Relaxed structures: K0.5Na0.5TaO3/BaTiO3 on Ba0.5Pb0.5TiO3(001)

Each layer is strained to the substrate's lattice, and an alloy is one ordered cell. In a superlattice, the layers' middles were held while the interfaces relaxed.

A superlattice of the two layers (Ba11K7Na6O72Ta13Ti11), relaxed in r2SCAN:
120
Lattice="5.606 0 0 0 5.606 0 0 0 47.8814" pbc="T T T"
O 1.39 1.4 0.002
O 4.22 1.4 0.002
O 1.39 4.206 0.002
O 4.22 4.206 0.003
Ba 2.802 0 2.023
O 2.804 2.803 1.975
Ba 5.605 2.803 2.02
O 0 0 2.063
Ti 5.604 0 3.97
O 1.409 1.408 4.021
O 4.197 1.408 4.021
O 1.409 4.198 4.021
O 4.197 4.198 4.021
Ti 2.802 2.803 4.068
Ba 2.803 0 6.031
Ba 0 2.803 6.03
O 2.803 2.803 6.017
O 0 0 6.055
Ti 0 0 8.032
O 1.402 1.402 8.032
O 4.205 1.401 8.032
Ti 2.803 2.803 8.032
O 1.401 4.205 8.032
O 4.204 4.204 8.032
O 0 0 10.041
Ba 2.803 0 10.041
Ba 0 2.803 10.041
O 2.803 2.803 10.041
Ti 0 0 12.049
O 1.402 1.402 12.049
O 4.205 1.401 12.049
Ti 2.803 2.803 12.049
O 1.401 4.205 12.049
O 4.204 4.204 12.049
O 0 0 14.057
Ba 2.803 0 14.057
Ba 0 2.803 14.057
O 2.803 2.803 14.057
Ti 0 0 16.05
O 1.402 1.401 16.057
O 4.204 1.401 16.057
Ti 2.803 2.803 16.052
O 1.402 4.205 16.057
O 4.204 4.205 16.057
O 0 0 18.067
Ba 2.803 0 18.088
Ba 0 2.803 18.058
O 2.803 2.803 18.066
Ti 0.002 0 20.042
Ti 2.805 2.803 20.043
O 1.391 1.411 20.056
O 4.213 1.412 20.056
O 1.391 4.195 20.056
O 4.213 4.194 20.056
K 2.803 0 21.988
Ba 5.605 2.803 21.982
O 0 0 22.107
O 2.802 2.803 22.107
Ta 5.605 0 24.073
O 1.385 1.417 24.095
O 4.218 1.416 24.093
Ta 2.802 2.803 24.074
O 1.385 4.189 24.096
O 4.218 4.19 24.094
K 2.802 0 26.069
O 5.604 0 26.071
Na 0 2.803 26.135
O 2.803 2.802 26.07
Ta 5.605 0 28.045
O 1.388 1.415 28.049
Ta 2.802 2.803 28.045
O 1.388 4.192 28.049
O 4.217 1.414 28.051
O 4.217 4.191 28.05
O 0 0 30.032
K 2.803 0 30.029
Na 0 2.803 30.035
O 2.802 2.804 30.032
Ta 0 0 32.009
O 1.389 1.414 32.009
O 4.216 1.413 32.009
Ta 2.803 2.803 32.009
O 1.39 4.193 32.01
O 4.217 4.192 32.01
O 0 0 33.993
K 2.803 0 33.993
Na 0 2.803 33.993
O 2.803 2.802 33.993
Ta 0 0 35.977
O 1.389 1.414 35.978
O 4.216 1.413 35.978
Ta 2.803 2.803 35.977
O 1.39 4.193 35.977
O 4.217 4.192 35.977
O 0 0 37.961
K 2.803 0 37.961
Na 0 2.803 37.961
O 2.803 2.804 37.961
Ta 0.001 0 39.941
O 1.39 1.414 39.942
O 4.217 1.413 39.942
Ta 2.804 2.803 39.935
O 1.39 4.192 39.943
O 4.217 4.192 39.942
O 0 0 41.924
K 2.804 0 41.922
Na 0 2.803 41.921
O 2.804 2.802 41.92
Ta 0 0 43.905
O 1.39 1.413 43.903
O 4.217 1.413 43.903
Ta 2.803 2.803 43.891
O 1.39 4.193 43.902
O 4.217 4.193 43.902
O 0 0 45.894
K 2.802 0 45.898
O 2.805 2.804 45.873
Na 5.603 2.803 45.907
Ti 5.601 0 47.758
Ta 2.799 2.803 47.833
